Relaxed structures from a DFT study of interstitial H near the interface of Si3N4 on the polar faces of Al0.25Ga0.75N

They can include metastable forms and reference structures, such as a clean host or a free molecule. Learned potentials proposed many of the starting structures, and made any amorphous part.

A periodic cell (Al20Ga55H22N146Si50, net moment 1 μB), relaxed in r2SCAN:
293
Lattice="11.4786 0 0 -0.4415 11.4701 0 -0.3003 -0.2072 23.7841" pbc="T T T"
H 7.276 10.338 0.009
N 10.195 1.194 0.469
N 0.038 6.625 0.532
N 9.17 4.398 0.667
N 6.987 1.973 0.774
N 3.829 2.708 0.828
N 0.749 3.512 0.828
N 6.084 5.02 0.757
N 2.121 8.895 0.826
N 10.558 9.675 0.811
N 4.301 11.076 0.773
N 1.633 0.408 0.934
N 3.1 5.797 0.924
N 8.297 7.364 0.907
N 5.234 8.038 0.891
N 7.467 10.424 0.996
Ga 8.738 2.488 1.235
Al 0.403 1.67 1.346
Ga 10.135 7.851 1.319
Al 9.249 10.962 1.309
Ga 6.532 0.273 1.421
Ga 3.355 0.887 1.432
Ga 5.685 3.181 1.387
Ga 2.577 4.092 1.445
Ga 10.947 4.859 1.381
Ga 7.83 5.561 1.425
Al 4.759 6.264 1.435
Ga 1.794 7.044 1.354
Al 0.835 10.181 1.405
Ga 6.976 8.633 1.516
Ga 3.895 9.327 1.487
N 8.788 2.498 3.245
N 9.228 10.923 3.229
N 0.356 1.739 3.261
N 5.657 3.306 3.345
N 10.961 4.822 3.288
N 7.815 5.523 3.342
N 1.742 7.107 3.348
N 10.097 7.826 3.28
N 0.853 10.065 3.317
N 6.525 0.196 3.368
N 3.486 0.943 3.378
N 2.574 4.049 3.392
N 4.821 6.322 3.357
N 6.933 8.613 3.423
N 3.889 9.314 3.413
Ga 1.68 0.432 3.918
Ga 10.098 1.228 3.94
Ga 6.994 2.002 3.926
Ga 9.198 4.273 3.934
Al 3.041 5.821 3.913
Ga -0.021 6.58 3.946
Ga 8.303 7.324 3.926
Ga 10.543 9.634 3.929
Ga 3.898 2.744 3.978
Ga 0.805 3.501 3.952
Al 6.078 5.042 3.956
Al 5.208 8.072 4.002
Al 2.131 8.848 3.99
Ga 7.456 10.424 3.965
Ga 4.342 11.135 4.031
N 6.089 5.024 5.839
N 2.998 5.835 5.84
N 8.286 7.326 5.846
N 1.69 0.44 5.891
N 10.102 1.207 5.894
N 6.986 1.944 5.897
N 3.89 2.738 5.92
N 0.782 3.518 5.905
N 9.25 4.284 5.885
N -0.008 6.508 5.881
N 5.183 8.123 5.884
N 2.154 8.845 5.896
N 10.529 9.605 5.897
N 7.432 10.443 5.922
N 4.371 11.119 5.984
Ga 10.086 7.778 6.391
Al 6.553 0.199 6.534
Ga 8.761 2.483 6.504
Ga 5.663 3.244 6.526
Ga 2.569 4.042 6.515
Al 10.987 4.768 6.503
Ga 7.855 5.531 6.474
Ga 4.771 6.311 6.507
Al 1.716 7.084 6.475
Ga 6.974 8.631 6.488
Al 3.885 9.358 6.524
Ga 3.454 0.954 6.559
Ga 0.39 1.721 6.561
Ga 0.82 10.132 6.569
Ga 9.223 10.896 6.563
N 9.977 7.453 8.258
N 6.551 0.202 8.439
N 8.745 2.511 8.445
N 11.006 4.71 8.401
N 7.771 5.486 8.408
N 1.712 7.101 8.37
N 6.948 8.624 8.438
N 3.913 9.328 8.415
N 3.454 1.019 8.522
N 0.433 1.69 8.537
N 5.624 3.269 8.484
N 2.617 4.011 8.48
N 4.823 6.317 8.47
N 0.898 10.254 8.54
N 9.225 10.968 8.515
H 10.199 8.375 8.712
Ga 9.192 4.309 9.016
Al 6.078 5.009 9.047
Ga -0.013 6.495 9.011
Ga 8.218 7.269 9
Al 5.217 8.096 9.024
Ga 10.082 1.288 9.121
Ga 6.979 1.992 9.09
Al 3.907 2.767 9.102
Ga 0.858 3.495 9.137
Ga 3.019 5.824 9.084
Ga 2.138 8.867 9.13
Ga 7.459 10.406 9.103
Ga 4.321 11.132 9.064
Al 1.771 0.497 9.183
Ga 10.653 9.983 9.436
N 9.194 4.339 10.943
N 6.13 5.02 10.941
N -0.018 6.669 10.927
N 8.353 7.407 10.9
N 5.218 8.104 10.911
N 3.912 2.793 11.004
N 2.964 5.866 11.032
N 4.273 11.065 11.009
N 1.719 0.497 11.114
N 10.071 1.338 11.067
N 7.042 1.998 11.063
N 0.823 3.519 11.137
N 2.179 8.838 11.099
N 7.455 10.435 11.066
N 10.593 9.894 11.418
Ga 10.965 4.892 11.525
Ga 6.475 0.181 11.592
Al 8.784 2.611 11.582
Ga 5.679 3.252 11.636
Ga 7.867 5.645 11.581
Ga 4.785 6.29 11.554
Ga 10.114 7.975 11.568
Ga 6.993 8.617 11.56
Al 3.937 9.282 11.608
Ga 3.507 1.002 11.713
Al 0.359 1.733 11.668
Al 1.667 7.099 11.672
Ga 2.605 4.082 11.783
Ga 9.116 11.1 11.86
Ga 0.992 10.174 11.96
H 0.229 1.53 13.243
H 3.797 1.168 13.302
N 6.096 0.021 13.422
N 8.931 2.966 13.392
N 10.794 5.216 13.45
N 6.982 8.294 13.444
N 8.072 5.788 13.496
N 5.006 6.125 13.452
N 1.393 7.177 13.545
N 9.992 7.825 13.472
N 4.067 8.704 13.559
N 5.574 3.165 13.721
N 2.952 4.291 13.657
N 9.011 0.032 13.84
H 6.546 3.409 13.949
H -0.017 4.548 13.868
Si 9.146 4.586 13.935
N 1.618 9.858 13.854
Si 8.401 7.433 13.997
Si 5.494 7.631 14.041
H 4.268 9.638 13.954
Si -0.216 6.86 14.107
Si 4.555 4.672 14.21
H 0.439 2.662 14.292
Si 2.396 8.352 14.325
Si 5.57 1.356 14.433
H 9.313 11.004 14.387
Si 6.943 11.214 14.503
Si 8.816 1.755 14.586
N 0.549 3.401 15.001
Si 2.171 3.909 15.118
Si 0.9 10.617 15.132
N 7.233 1.413 15.153
N 1.516 0.821 15.384
N 10.67 10.656 15.539
N 9.202 4.338 15.603
N 3.369 2.746 15.704
N 8.468 7.876 15.706
N 4.645 0.465 15.77
N 10.086 1.853 15.778
N 5.691 7.665 15.754
N 6.581 10.19 15.791
N 4.707 4.845 15.943
N -0.384 6.807 15.863
Si 10.616 3.472 16.027
N 2.808 8.05 16.013
Si -0.111 0.82 16.141
Si 3.017 1.187 16.146
H 9.043 5.128 16.213
N 1.948 5.264 16.244
Si 7.036 8.601 16.292
Si 9.804 7.597 16.746
Si 4.537 3.353 16.837
Si 4.374 7.935 16.752
N 1.283 10.033 16.767
Si 5.259 10.872 16.78
H 6.415 2.069 16.918
Si 0.498 5.764 17.001
Si 3.441 5.402 17.052
Si -0.371 10.209 17.162
N 4.243 9.58 17.392
N 11.073 4.22 17.468
Si 2.508 9.168 17.459
N 5.692 2.371 17.579
H 6.809 6.05 17.685
N 2.59 1.36 17.792
N 10.296 8.924 17.797
N -0.152 0.326 17.866
N 9.396 6.442 17.936
N 6.851 0.128 18.032
N 4.056 6.707 17.953
N 7.083 8.773 18.006
N 3.489 4.011 18.052
H 2.031 0.624 18.195
N 0.604 6.754 18.44
H 8.742 2.145 18.505
Si 7.925 5.997 18.641
Si 7.368 10.365 18.735
Si 2.666 2.74 18.792
Si 10.059 3.892 18.905
Si 5.914 1.283 19.007
N 9.638 2.212 18.983
N 8.351 4.433 19.189
Si 10.565 6.517 19.221
N 2.107 8.849 19.194
Si 10.354 0.69 19.28
N 8.973 10.675 19.364
Si 10.106 9.299 19.5
Si 6.498 8.128 19.569
Si 4.271 6.281 19.675
N 4.975 -0.059 19.808
N 1.289 3.03 19.819
Si 1.602 7.269 19.796
N 10.925 4.984 19.931
N 3.803 2.308 19.981
N 5.421 4.907 20.016
N 2.561 5.861 20.128
N 7.495 6.864 20.096
N 4.891 7.926 20.126
N 6.395 2.482 20.227
N 9.897 7.772 20.171
N 6.635 9.757 20.172
Si 7.106 4.05 20.288
N 2.138 0.319 20.361
Si 1.715 10.064 20.437
Si 1.12 4.655 20.466
N -0.031 9.889 20.455
Si 3.77 0.746 20.647
Si 4.89 3.374 20.609
Si 4.778 9.739 20.656
Si 1.123 1.596 20.903
N 10.984 0.935 20.996
H -0.389 10.705 20.969
Si 8.691 7.373 21.319
N 0.702 7.369 21.416
H 0.162 8.233 21.377
N 3.135 9.877 21.531
Si 7.257 10.094 21.77
N 8.363 0.283 22.01
N 7.344 4.323 22.027
N 0.77 4.827 22.18
N 9.542 6.027 22.211
N 8.203 8.746 22.173
H 7.559 0.827 22.348
N 4.07 0.942 22.327
N 4.502 3.648 22.264
N 5.528 10.149 22.26
Si 9.803 1.254 22.37
N 1.665 2.294 22.389
N 10.105 3.033 22.37
H 5.469 6.143 22.389
Si -0.167 6.239 22.496
Si 8.954 4.401 22.679
Si 5.759 4.751 22.789
Si 4.047 10.828 22.808
Si 3.419 2.412 22.892
Si 0.368 3.346 22.89
H 1.898 8.676 23.589
H 10.205 9.447 23.571
H 7.943 7.315 23.679
H 4.954 7.89 23.654

A periodic cell (Al20Ga55H22N146Si50, charge -1), relaxed in r2SCAN:
293
Lattice="11.4786 0 0 -0.4415 11.4701 0 -0.3003 -0.2072 23.7841" pbc="T T T"
H 7.255 10.328 -0.001
N 10.199 1.203 0.461
N 0.046 6.632 0.532
N 9.179 4.408 0.672
N 6.992 1.991 0.754
N 3.832 2.719 0.83
N 0.749 3.524 0.836
N 6.086 5.03 0.759
N 2.133 8.897 0.823
N 10.568 9.683 0.794
N 4.299 11.081 0.766
N 1.635 0.426 0.916
N 3.101 5.808 0.935
N 8.303 7.368 0.898
N 5.241 8.042 0.892
N 7.465 10.429 0.981
Ga 8.74 2.498 1.247
Ga 10.141 7.86 1.317
Al 9.25 10.967 1.295
Ga 6.533 0.29 1.406
Ga 3.354 0.897 1.436
Al 0.403 1.679 1.356
Ga 5.691 3.191 1.396
Ga 10.952 4.876 1.406
Ga 7.835 5.569 1.434
Ga 1.792 7.052 1.381
Al 0.849 10.194 1.388
Ga 2.58 4.103 1.461
Al 4.761 6.274 1.452
Ga 6.987 8.634 1.521
Ga 3.906 9.331 1.495
N 8.792 2.504 3.248
N 9.231 10.935 3.2
N 6.513 0.223 3.335
N 0.354 1.752 3.268
N 5.658 3.323 3.348
N 10.964 4.849 3.313
N 7.821 5.527 3.342
N 10.107 7.841 3.263
N 0.888 10.082 3.287
N 3.488 0.961 3.375
N 2.573 4.062 3.404
N 4.825 6.335 3.37
N 1.734 7.114 3.37
N 6.955 8.613 3.419
N 3.91 9.321 3.415
Ga 1.684 0.445 3.921
Ga 6.995 2.015 3.933
Al 3.042 5.836 3.935
Ga 8.333 7.328 3.946
Ga 10.569 9.652 3.896
Ga 7.445 10.446 3.936
Ga 10.094 1.219 3.961
Ga 3.9 2.757 3.988
Ga 0.799 3.517 3.972
Ga 9.201 4.278 3.953
Al 6.086 5.057 3.971
Ga -0.042 6.62 4.013
Al 5.239 8.086 4.03
Al 2.148 8.859 3.993
Ga 4.345 11.149 4.029
N 8.325 7.273 5.845
N 10.629 9.668 5.808
N 7.354 10.521 5.841
N 1.701 0.476 5.889
N 10.087 1.177 5.908
N 6.977 1.977 5.9
N 3.891 2.758 5.929
N 0.768 3.542 5.924
N 9.257 4.27 5.9
N 6.094 5.038 5.854
N 3 5.852 5.855
N 5.233 8.143 5.905
N 2.193 8.851 5.893
N -0.046 6.576 5.956
N 4.353 11.142 5.98
Al 6.531 0.231 6.515
Ga 8.771 2.466 6.512
Ga 5.663 3.268 6.534
Ga 2.564 4.058 6.521
Al 10.977 4.816 6.52
Ga 7.872 5.53 6.482
Ga 4.788 6.344 6.515
Al 1.709 7.103 6.491
Ga 7.098 8.681 6.536
Al 3.922 9.363 6.521
Ga 0.859 10.15 6.53
Ga 3.449 0.973 6.562
Ga 0.363 1.723 6.556
Ga 10.034 7.955 6.557
Ga 9.178 10.781 6.573
H 8.756 9.16 7.16
N 6.538 0.218 8.43
N 10.997 4.785 8.423
N 7.829 5.561 8.428
N 1.736 7.096 8.386
N 3.916 9.334 8.418
N 3.424 1.006 8.53
N 0.425 1.707 8.534
N 8.758 2.513 8.46
N 5.632 3.288 8.496
N 2.614 4.008 8.486
N 4.826 6.314 8.481
N 10.143 7.883 8.523
N 6.905 8.619 8.502
N 0.848 10.196 8.517
N 9.224 10.967 8.555
Ga 9.199 4.321 9.024
Al 6.112 5.04 9.046
Ga -0.022 6.591 9.036
Ga 8.319 7.377 9.013
Al 5.204 8.088 9.041
Ga 10.095 1.262 9.126
Ga 6.985 1.998 9.086
Al 3.901 2.76 9.1
Ga 0.845 3.517 9.127
Ga 3.026 5.815 9.086
Ga 2.148 8.862 9.107
Ga 7.438 10.405 9.081
Ga 4.314 11.135 9.059
Al 1.718 0.455 9.166
Ga 10.553 9.695 9.182
N 6.131 5.005 10.945
N 8.344 7.383 10.932
N 5.199 8.085 10.934
N 3.904 2.768 11.004
N 9.195 4.317 10.956
N 2.967 5.841 11.04
N -0.006 6.634 10.967
N 4.264 11.052 11.007
N 1.692 0.458 11.101
N 10.076 1.313 11.08
N 7.041 1.982 11.066
N 0.822 3.497 11.136
N 2.177 8.808 11.085
N 7.43 10.415 11.055
N 10.563 9.757 11.219
Ga 10.969 4.865 11.528
Ga 6.467 0.168 11.587
Al 8.786 2.585 11.585
Ga 5.673 3.234 11.622
Ga 7.864 5.625 11.581
Ga 4.783 6.273 11.557
Ga 10.103 7.9 11.595
Ga 6.98 8.598 11.556
Al 3.923 9.272 11.609
Ga 3.482 0.972 11.705
Al 0.359 1.714 11.662
Al 1.674 7.07 11.68
Ga 9.135 11.03 11.739
Ga 2.604 4.061 11.779
Ga 0.94 10.119 11.863
H 0.251 1.525 13.243
H 3.758 1.14 13.291
N 6.088 0.005 13.421
N 8.931 2.951 13.395
N 10.789 5.202 13.46
N 8.07 5.775 13.503
N 5.004 6.112 13.458
N 9.992 7.819 13.496
N 6.977 8.287 13.453
N 1.396 7.152 13.556
N 4.054 8.697 13.565
N 5.572 3.147 13.725
N 2.95 4.276 13.659
N 9.013 0.006 13.811
N 1.575 9.834 13.822
H 6.545 3.393 13.942
H -0.021 4.536 13.876
Si 9.142 4.571 13.939
Si 8.394 7.42 14.002
Si 5.487 7.622 14.041
H 4.259 9.632 13.957
Si -0.215 6.843 14.114
Si 4.554 4.657 14.209
H 0.441 2.654 14.292
Si 2.381 8.347 14.319
Si 5.586 1.342 14.434
H 9.313 10.977 14.354
Si 6.95 11.188 14.484
Si 8.827 1.723 14.569
N 0.549 3.388 15.009
N 7.245 1.389 15.145
Si 2.17 3.9 15.118
Si 0.893 10.606 15.111
N 1.52 0.808 15.378
N 10.667 10.65 15.535
N 9.199 4.326 15.61
N 3.366 2.739 15.709
N 8.464 7.862 15.713
N 4.649 0.462 15.771
N 10.086 1.839 15.773
N 5.686 7.657 15.757
N 6.583 10.18 15.789
N 4.707 4.837 15.944
N -0.384 6.796 15.87
Si 10.612 3.46 16.028
N 2.803 8.048 16.013
Si -0.107 0.811 16.134
Si 3.018 1.178 16.143
H 9.05 5.124 16.213
N 1.948 5.255 16.247
Si 7.033 8.592 16.292
Si 9.804 7.589 16.747
Si 4.369 7.931 16.749
Si 4.536 3.347 16.836
N 1.282 10.028 16.755
Si 5.263 10.867 16.776
H 6.417 2.064 16.916
Si 0.498 5.755 17.003
Si 3.442 5.397 17.051
Si -0.369 10.203 17.154
N 4.243 9.578 17.389
N 11.072 4.211 17.469
Si 2.506 9.166 17.453
N 5.695 2.368 17.577
H 6.812 6.047 17.688
N 2.588 1.355 17.791
N 10.299 8.92 17.795
N -0.149 0.32 17.863
N 9.398 6.437 17.941
N 6.853 0.125 18.03
N 4.054 6.703 17.952
N 7.083 8.77 18.007
N 3.491 4.007 18.053
H 2.028 0.62 18.196
N 0.607 6.748 18.442
H 8.75 2.139 18.491
Si 7.927 5.994 18.646
Si 7.37 10.363 18.733
Si 2.667 2.736 18.791
Si 10.06 3.888 18.907
Si 5.916 1.282 19.006
N 9.639 2.208 18.981
N 8.353 4.43 19.193
Si 10.568 6.513 19.224
N 2.105 8.85 19.19
Si 10.359 0.687 19.279
N 8.976 10.673 19.361
Si 10.109 9.298 19.497
Si 6.501 8.129 19.571
Si 4.274 6.28 19.674
N 4.976 -0.057 19.805
N 1.292 3.03 19.819
Si 1.604 7.269 19.795
N 10.927 4.979 19.931
N 3.807 2.308 19.978
N 5.425 4.906 20.012
N 2.565 5.861 20.129
N 7.498 6.865 20.098
N 4.893 7.926 20.124
N 6.397 2.482 20.227
N 9.902 7.772 20.17
N 6.637 9.758 20.169
Si 7.11 4.048 20.294
N 2.139 0.322 20.362
Si 1.716 10.066 20.434
Si 1.122 4.654 20.47
N -0.03 9.891 20.453
Si 3.772 0.747 20.648
Si 4.892 3.375 20.608
Si 4.78 9.743 20.654
Si 1.124 1.6 20.908
N 10.986 0.937 20.995
H -0.389 10.707 20.967
Si 8.697 7.375 21.321
N 0.707 7.37 21.413
H 0.166 8.234 21.374
N 3.136 9.881 21.525
Si 7.26 10.101 21.767
N 8.365 0.289 22.007
N 7.349 4.325 22.03
N 0.774 4.831 22.181
N 9.548 6.032 22.211
N 8.209 8.754 22.163
N 4.071 0.947 22.325
N 4.505 3.653 22.262
N 5.528 10.154 22.254
H 7.566 0.827 22.368
Si 9.806 1.261 22.377
N 1.668 2.302 22.39
N 10.11 3.04 22.369
H 5.476 6.142 22.383
Si -0.16 6.244 22.505
Si 8.959 4.406 22.687
Si 5.762 4.754 22.796
Si 4.046 10.832 22.808
Si 3.421 2.417 22.897
Si 0.37 3.353 22.899
H 1.918 8.655 23.588
H 10.216 9.452 23.554
H 7.944 7.312 23.671
H 4.959 7.887 23.656

A periodic cell (Al20Ga55H22N146Si50, charge -1), relaxed in r2SCAN:
293
Lattice="11.4786 0 0 -0.4415 11.4701 0 -0.3003 -0.2072 23.7841" pbc="T T T"
H 7.269 10.303 -0.002
N 10.202 1.192 0.454
N 0.04 6.626 0.538
N 9.172 4.404 0.67
N 6.987 1.978 0.752
N 3.825 2.71 0.826
N 0.746 3.519 0.829
N 6.089 5.028 0.756
N 2.125 8.894 0.843
N 10.567 9.671 0.806
N 4.301 11.075 0.767
N 1.643 0.406 0.922
N 3.096 5.801 0.926
N 8.309 7.356 0.906
N 5.232 8.037 0.89
N 7.468 10.412 0.981
Ga 8.736 2.493 1.234
Al 0.415 1.67 1.341
Ga 10.14 7.855 1.339
Al 9.252 10.957 1.295
Ga 6.538 0.274 1.407
Ga 3.36 0.886 1.443
Ga 5.684 3.185 1.382
Ga 10.946 4.864 1.405
Ga 7.835 5.561 1.449
Al 4.756 6.265 1.444
Ga 1.791 7.045 1.379
Al 0.839 10.184 1.416
Ga 2.577 4.096 1.455
Ga 6.982 8.615 1.513
Ga 3.902 9.331 1.501
N 0.379 1.754 3.244
N 8.792 2.508 3.223
N 9.23 10.931 3.201
N 6.533 0.202 3.34
N 5.648 3.329 3.323
N 10.958 4.841 3.312
N 10.1 7.842 3.292
N 0.857 10.076 3.323
N 3.501 0.948 3.383
N 2.572 4.058 3.397
N 7.824 5.531 3.365
N 4.814 6.324 3.361
N 1.733 7.112 3.371
N 6.94 8.581 3.411
N 3.898 9.324 3.421
Ga 1.693 0.443 3.929
Ga 10.111 1.237 3.912
Ga 6.987 2.019 3.903
Al 3.037 5.827 3.93
Ga 7.452 10.406 3.93
Ga 3.901 2.753 3.985
Ga 0.803 3.513 3.965
Ga 9.196 4.262 3.973
Al 6.081 5.053 3.968
Ga -0.039 6.606 3.997
Ga 8.328 7.33 3.975
Al 5.213 8.073 4.008
Al 2.137 8.86 4.002
Ga 10.537 9.658 3.95
Ga 4.372 11.15 4.061
N 10.169 1.238 5.829
N 6.928 2.015 5.827
N 7.406 10.351 5.836
N 1.722 0.455 5.896
N 3.879 2.755 5.926
N 0.778 3.551 5.918
N 9.245 4.257 5.915
N 6.096 5.054 5.853
N 2.991 5.844 5.851
N -0.037 6.556 5.945
N 8.339 7.327 5.908
N 5.178 8.116 5.886
N 2.167 8.858 5.901
N 10.513 9.672 5.896
N 4.428 11.14 6.006
Ga 0.404 1.735 6.542
Ga 8.729 2.374 6.548
Ga 5.654 3.269 6.516
Ga 2.562 4.052 6.523
Al 10.965 4.789 6.521
Ga 7.881 5.523 6.494
Ga 4.767 6.32 6.516
Al 1.717 7.099 6.491
Ga 10.105 7.888 6.528
Ga 6.972 8.608 6.485
Al 3.909 9.382 6.524
Ga 0.815 10.149 6.549
Al 6.704 0.246 6.577
Ga 3.491 0.952 6.563
Ga 9.118 10.986 6.567
H 8.288 0.699 7.196
N 10.995 4.791 8.422
N 7.823 5.559 8.436
N 1.726 7.092 8.383
N 6.944 8.626 8.441
N 3.918 9.321 8.418
N 6.485 0.199 8.504
N 3.412 1.002 8.532
N 0.411 1.696 8.526
N 8.765 2.546 8.51
N 5.63 3.281 8.488
N 2.609 4.004 8.487
N 4.825 6.313 8.479
N 10.109 7.899 8.476
N 0.853 10.186 8.53
N 9.24 10.88 8.545
Ga 9.201 4.331 9.041
Al 6.108 5.028 9.044
Ga -0.038 6.597 9.023
Ga 8.312 7.364 9.008
Al 5.224 8.091 9.025
Ga 10.075 1.229 9.109
Ga 6.985 1.989 9.096
Al 3.899 2.752 9.098
Ga 0.836 3.51 9.126
Ga 3.02 5.811 9.087
Ga 2.155 8.852 9.108
Ga 7.428 10.415 9.085
Ga 4.286 11.127 9.081
Al 1.711 0.453 9.166
Ga 10.573 9.675 9.197
N 6.127 5.001 10.944
N 8.342 7.382 10.925
N 5.209 8.086 10.918
N 3.901 2.763 11.005
N 9.195 4.324 10.972
N 2.963 5.839 11.039
N -0.017 6.64 10.952
N 4.244 11.042 11.03
N 1.687 0.455 11.105
N 10.069 1.294 11.066
N 7.035 1.979 11.079
N 0.816 3.493 11.134
N 2.177 8.8 11.084
N 7.428 10.406 11.057
N 10.567 9.746 11.228
Ga 10.968 4.867 11.528
Ga 6.458 0.161 11.583
Al 8.784 2.58 11.575
Ga 5.67 3.229 11.627
Ga 7.858 5.623 11.583
Ga 4.782 6.271 11.55
Ga 10.097 7.897 11.603
Ga 6.982 8.596 11.563
Al 3.922 9.262 11.609
Ga 3.476 0.969 11.714
Al 0.348 1.707 11.657
Al 1.667 7.068 11.675
Ga 9.133 11.02 11.744
Ga 2.6 4.055 11.776
Ga 0.943 10.114 11.866
H 0.234 1.522 13.238
H 3.77 1.151 13.303
N 6.084 -0.007 13.42
N 8.938 2.943 13.389
N 10.79 5.2 13.459
N 8.067 5.769 13.504
N 5 6.107 13.453
N 9.987 7.813 13.5
N 6.974 8.278 13.454
N 1.39 7.149 13.552
N 4.053 8.687 13.561
N 5.567 3.144 13.726
N 2.945 4.272 13.657
N 9.01 -0.002 13.81
N 1.576 9.83 13.822
H 6.54 3.389 13.946
H -0.02 4.534 13.875
Si 9.142 4.563 13.932
H 4.259 9.624 13.947
Si 8.39 7.412 14.007
Si 5.484 7.614 14.042
Si -0.218 6.839 14.116
Si 4.549 4.652 14.206
H 0.435 2.649 14.29
Si 2.379 8.341 14.317
Si 5.576 1.334 14.427
H 9.309 10.97 14.355
Si 6.945 11.184 14.483
Si 8.824 1.718 14.564
N 0.545 3.382 15.006
N 7.239 1.385 15.138
Si 2.165 3.894 15.117
Si 0.891 10.601 15.111
N 1.516 0.803 15.377
N 10.665 10.643 15.534
N 9.196 4.32 15.603
N 3.361 2.735 15.708
N 8.459 7.857 15.716
N 4.644 0.456 15.77
N 10.082 1.833 15.772
N 5.682 7.651 15.756
N 6.579 10.175 15.788
N 4.701 4.834 15.942
N -0.388 6.792 15.871
Si 10.607 3.454 16.025
N 2.8 8.042 16.01
Si -0.111 0.806 16.132
Si 3.014 1.174 16.143
H 9.043 5.117 16.206
N 1.942 5.25 16.246
Si 7.028 8.587 16.292
Si 9.8 7.585 16.749
Si 4.365 7.926 16.748
Si 4.532 3.343 16.834
N 1.28 10.023 16.755
Si 5.259 10.862 16.774
H 6.411 2.059 16.912
Si 3.437 5.392 17.05
Si 0.493 5.749 17.004
Si -0.371 10.198 17.154
N 4.239 9.572 17.388
N 11.066 4.206 17.467
Si 2.502 9.161 17.453
N 5.691 2.364 17.574
H 6.807 6.045 17.688
N 2.584 1.351 17.79
N 10.295 8.915 17.795
N -0.153 0.315 17.861
N 9.393 6.433 17.941
N 6.848 0.12 18.028
N 4.048 6.698 17.951
N 7.078 8.765 18.006
N 3.487 4.003 18.052
H 2.025 0.616 18.195
N 0.601 6.742 18.443
H 8.744 2.135 18.485
Si 7.922 5.99 18.645
Si 7.365 10.358 18.731
Si 2.662 2.733 18.79
Si 10.054 3.883 18.904
Si 5.912 1.277 19.003
N 9.633 2.203 18.976
N 8.347 4.425 19.19
Si 10.562 6.509 19.225
N 2.1 8.845 19.189
Si 10.354 0.683 19.276
N 8.971 10.669 19.359
Si 10.104 9.294 19.497
Si 6.496 8.124 19.571
Si 4.268 6.275 19.673
N 4.97 -0.06 19.802
N 1.286 3.026 19.816
Si 1.599 7.265 19.796
N 10.92 4.974 19.93
N 3.799 2.305 19.979
N 5.419 4.902 20.012
N 2.559 5.857 20.129
N 7.494 6.861 20.098
N 4.888 7.922 20.123
N 6.391 2.477 20.224
N 9.897 7.768 20.169
N 6.631 9.754 20.168
Si 7.104 4.044 20.291
N 2.134 0.317 20.36
Si 1.711 10.062 20.433
Si 1.115 4.651 20.468
N -0.035 9.887 20.452
Si 3.767 0.743 20.646
Si 4.887 3.371 20.609
Si 4.775 9.739 20.653
Si 1.118 1.595 20.904
N 10.98 0.933 20.991
H -0.394 10.703 20.966
Si 8.691 7.373 21.321
N 0.701 7.367 21.416
H 0.16 8.231 21.375
N 3.132 9.877 21.524
Si 7.255 10.098 21.766
N 8.359 0.287 22.004
N 7.344 4.322 22.027
N 0.768 4.828 22.179
N 9.543 6.03 22.212
N 8.203 8.751 22.163
N 4.065 0.941 22.323
N 4.502 3.647 22.263
N 5.523 10.15 22.252
H 7.559 0.827 22.358
Si 9.801 1.255 22.374
N 1.66 2.296 22.387
N 10.104 3.036 22.367
H 5.468 6.138 22.38
Si -0.166 6.241 22.508
Si 8.954 4.403 22.685
Si 5.761 4.751 22.793
Si 4.042 10.827 22.808
Si 3.415 2.41 22.894
Si 0.363 3.349 22.894
H 1.9 8.669 23.605
H 10.226 9.435 23.566
H 7.962 7.287 23.678
H 4.943 7.885 23.653
